Relaxed structures: Fm-3m GeTe(111) on I41/amd CaCrO4(100)

6 cells of GeTe(111) on 2 of CaCrO4(100), with [1-21] along [010]; the film is strained by −0.8% and −0.9% in the plane and +0.8% along its normal. The learned potential PET-MAD placed the film on the substrate, for up to three pairs of terminations. DFT then relaxed up to 6 Å on each side of the interface, with the rest of the substrate held and the rest of the film rigid, and the same atoms of each slab alone.

The interface (20 Ca, 20 Cr, 42 Ge, 80 O and 42 Te atoms), relaxed in r2SCAN+rVV10:
204
Lattice="0 7.2173 0 -12.5123 0 0 0 0 56" pbc="T T F"
O -9.941 3.602 6.836
O -3.684 3.602 6.836
O -10.39 7.202 6.835
O -4.134 7.202 6.835
O -8.338 1.289 8.009
O -2.082 1.289 8.009
O -11.992 2.297 8.013
O -5.735 2.297 8.013
O -11.995 4.896 8.023
O -5.739 4.896 8.023
O -8.335 5.907 8.026
O -2.079 5.907 8.026
Cr -10.974 3.598 8.066
Cr -4.718 3.598 8.066
Cr -9.357 7.206 8.065
Cr -3.1 7.206 8.065
Ca -7.874 3.598 8.185
Ca -1.618 3.598 8.185
Ca -12.459 7.207 8.185
Ca -6.203 7.207 8.185
O -10.006 3.594 9.405
O -3.75 3.594 9.405
O -10.325 7.212 9.405
O -4.069 7.212 9.405
O -6.808 0.003 10.414
O -0.552 0.003 10.414
O -7.263 3.6 10.414
O -1.007 3.6 10.414
O -8.81 1.297 11.717
O -2.554 1.297 11.717
O -11.522 2.306 11.724
O -5.266 2.306 11.724
Ca -9.397 3.607 11.693
Cr -6.262 3.605 11.714
Ca -3.14 3.607 11.693
Cr -0.006 3.605 11.714
O -11.525 4.906 11.714
O -5.269 4.906 11.714
O -8.805 5.914 11.713
O -2.548 5.914 11.713
Ca -10.934 7.215 11.691
Cr -7.812 7.216 11.713
Ca -4.678 7.215 11.691
Cr -1.556 7.216 11.713
O -6.811 0 13.007
O -0.554 0 13.007
O -7.266 3.609 13.007
O -1.01 3.609 13.007
O -10.394 0 13.997
O -4.138 0 13.997
O -9.939 3.609 13.997
O -3.683 3.609 13.997
Cr -9.384 0 15.306
Ca -6.256 0 15.306
Cr -3.128 0 15.306
Ca 0 0 15.306
O -8.375 1.309 15.306
O -2.119 1.309 15.306
O -11.958 2.299 15.306
O -5.702 2.299 15.306
Cr -10.948 3.609 15.306
Ca -7.82 3.609 15.306
Cr -4.692 3.609 15.306
Ca -1.564 3.609 15.306
O -11.958 4.918 15.306
O -5.702 4.918 15.306
O -8.375 5.908 15.306
O -2.119 5.908 15.306
O -10.394 0 16.616
O -4.138 0 16.616
O -9.939 3.609 16.616
O -3.683 3.609 16.616
O -6.811 0 17.605
O -0.554 0 17.605
O -7.266 3.609 17.605
O -1.01 3.609 17.605
Ca -10.946 0.011 18.893
Cr -7.818 -0.001 18.896
Ca -4.681 0.005 18.898
Cr -1.556 0 18.903
O -8.81 1.306 18.913
O -2.55 1.306 18.927
O -11.525 2.323 18.94
O -5.266 2.315 18.924
Ca -9.399 3.616 18.906
Cr -6.263 3.618 18.899
Ca -3.134 3.618 18.897
Cr -0.006 3.629 18.902
O -11.508 4.92 18.883
O -5.265 4.916 18.884
O -8.824 5.923 18.891
O -2.564 5.925 18.897
O -7.279 3.641 20.2
O -1.011 3.674 20.209
O -6.814 7.196 20.206
O -0.545 7.195 20.205
O -10.361 0.024 21.217
O -3.732 3.73 21.204
O -4.104 7.153 21.237
O -9.978 3.684 21.26
Ca -12.473 0.075 22.433
O -2.104 1.377 22.422
Ca -7.804 3.612 22.413
Ca -1.607 3.695 22.427
Ca -6.217 7.204 22.4
Cr -9.345 0.008 22.507
Cr -3.072 0.056 22.511
O -5.692 2.319 22.527
O -12.037 2.391 22.519
Cr -4.7 3.647 22.532
O -8.264 1.28 22.593
Cr -10.953 3.631 22.58
O -2.02 6.002 22.634
O -5.75 4.927 22.655
O -8.404 5.886 22.683
O -11.881 4.981 22.773
O -3.664 3.574 23.774
O -4.085 0.148 23.866
O -10.34 0.353 23.858
O -9.86 3.325 23.872
Ge -9.535 1.766 24.996
Ge -4.883 1.192 25.339
Ge -0.885 1.21 25.522
Te -2.911 2.482 26.797
Te -0.904 6.048 26.81
Te -9.23 6.099 26.807
Te -5.108 6.122 26.795
Te -11.436 2.511 26.861
Te -7.163 2.655 26.865
Ge -11.253 0.008 28.347
Ge -7.212 0.14 28.267
Ge -2.996 0.014 28.358
Ge -9.117 3.861 28.521
Ge -5.229 3.638 28.7
Ge -0.926 3.715 28.84
Te -5.073 1.323 30.321
Te -0.94 1.305 30.348
Te -11.367 4.92 30.314
Te -7.167 4.932 30.293
Te -2.998 4.939 30.3
Te -9.287 1.298 30.362
Ge -11.351 2.499 31.99
Ge -7.181 2.499 31.99
Ge -3.01 2.499 31.99
Ge -9.266 6.108 31.99
Ge -5.095 6.108 31.99
Ge -0.925 6.108 31.99
Te -11.351 0.094 33.72
Te -7.181 0.094 33.72
Te -3.01 0.094 33.72
Te -9.266 3.702 33.72
Te -5.095 3.702 33.72
Te -0.925 3.702 33.72
Ge -9.266 1.297 35.45
Ge -5.095 1.297 35.45
Ge -0.925 1.297 35.45
Ge -11.351 4.905 35.45
Ge -7.181 4.905 35.45
Ge -3.01 4.905 35.45
Te -11.351 2.499 37.18
Te -7.181 2.499 37.18
Te -3.01 2.499 37.18
Te -9.266 6.108 37.18
Te -5.095 6.108 37.18
Te -0.925 6.108 37.18
Ge -11.351 0.094 38.91
Ge -7.181 0.094 38.91
Ge -3.01 0.094 38.91
Ge -9.266 3.702 38.91
Ge -5.095 3.702 38.91
Ge -0.925 3.702 38.91
Te -9.266 1.297 40.64
Te -5.095 1.297 40.64
Te -0.925 1.297 40.64
Te -11.351 4.905 40.64
Te -7.181 4.905 40.64
Te -3.01 4.905 40.64
Ge -11.351 2.499 42.37
Ge -7.181 2.499 42.37
Ge -3.01 2.499 42.37
Ge -9.266 6.108 42.37
Ge -5.095 6.108 42.37
Ge -0.925 6.108 42.37
Te -9.265 3.656 44.066
Te -5.094 3.656 44.066
Te -0.924 3.656 44.066
Te -11.348 0.07 44.152
Te -7.177 0.07 44.152
Te -3.006 0.07 44.152
Ge -9.26 1.359 45.627
Ge -5.09 1.359 45.627
Ge -0.919 1.359 45.627
Ge -11.344 4.943 46.127
Ge -7.173 4.943 46.127
Ge -3.002 4.943 46.127
Te -11.338 2.451 47.691
Te -7.168 2.451 47.691
Te -2.997 2.451 47.691
Te -9.263 6.049 47.667
Te -5.092 6.049 47.667
Te -0.921 6.049 47.667
Ge -9.253 3.687 49.07
Ge -5.082 3.687 49.07
Ge -0.911 3.687 49.07

The strained slab of Fm-3m GeTe(111) alone (42 Ge and 42 Te atoms), relaxed in r2SCAN+rVV10:
84
Lattice="0 7.2173 0 -12.5123 0 0 0 0 38.4" pbc="T T F"
Ge -9.261 1.317 7.448
Ge -5.09 1.317 7.448
Ge -0.919 1.318 7.448
Te -11.346 2.59 8.78
Te -7.175 2.59 8.78
Te -3.005 2.59 8.78
Te -9.261 6.158 8.772
Te -5.09 6.158 8.772
Te -0.919 6.158 8.773
Ge -11.346 0.073 10.313
Ge -7.176 0.073 10.313
Ge -3.005 0.073 10.313
Ge -9.261 3.694 10.79
Ge -5.091 3.694 10.79
Ge -0.92 3.694 10.79
Te -9.261 1.346 12.319
Te -5.09 1.346 12.319
Te -0.919 1.346 12.319
Te -11.346 4.965 12.257
Te -7.176 4.965 12.257
Te -3.005 4.965 12.257
Ge -11.347 2.519 14.008
Ge -7.176 2.519 14.008
Ge -3.005 2.519 14.008
Ge -9.261 6.128 14.008
Ge -5.09 6.128 14.008
Ge -0.92 6.128 14.008
Te -11.347 0.114 15.738
Te -7.176 0.114 15.738
Te -3.005 0.114 15.738
Te -9.261 3.722 15.738
Te -5.09 3.722 15.738
Te -0.92 3.722 15.738
Ge -9.261 1.316 17.468
Ge -5.09 1.316 17.468
Ge -0.92 1.316 17.468
Ge -11.347 4.925 17.468
Ge -7.176 4.925 17.468
Ge -3.005 4.925 17.468
Te -11.347 2.519 19.198
Te -7.176 2.519 19.198
Te -3.005 2.519 19.198
Te -9.261 6.128 19.198
Te -5.09 6.128 19.198
Te -0.92 6.128 19.198
Ge -11.347 0.114 20.928
Ge -7.176 0.114 20.928
Ge -3.005 0.114 20.928
Ge -9.261 3.722 20.928
Ge -5.09 3.722 20.928
Ge -0.92 3.722 20.928
Te -9.261 1.316 22.658
Te -5.09 1.316 22.658
Te -0.92 1.316 22.658
Te -11.347 4.925 22.658
Te -7.176 4.925 22.658
Te -3.005 4.925 22.658
Ge -11.347 2.519 24.388
Ge -7.176 2.519 24.388
Ge -3.005 2.519 24.388
Ge -9.261 6.128 24.388
Ge -5.09 6.128 24.388
Ge -0.92 6.128 24.388
Te -9.26 3.675 26.084
Te -5.09 3.675 26.084
Te -0.919 3.675 26.084
Te -11.343 0.09 26.17
Te -7.172 0.09 26.17
Te -3.002 0.09 26.17
Ge -9.256 1.378 27.645
Ge -5.085 1.378 27.645
Ge -0.914 1.378 27.645
Ge -11.339 4.963 28.145
Ge -7.168 4.963 28.145
Ge -2.998 4.963 28.145
Te -11.334 2.471 29.709
Te -7.163 2.471 29.709
Te -2.992 2.471 29.709
Te -9.258 6.069 29.685
Te -5.087 6.069 29.685
Te -0.916 6.069 29.685
Ge -9.248 3.707 31.088
Ge -5.077 3.707 31.088
Ge -0.907 3.707 31.088
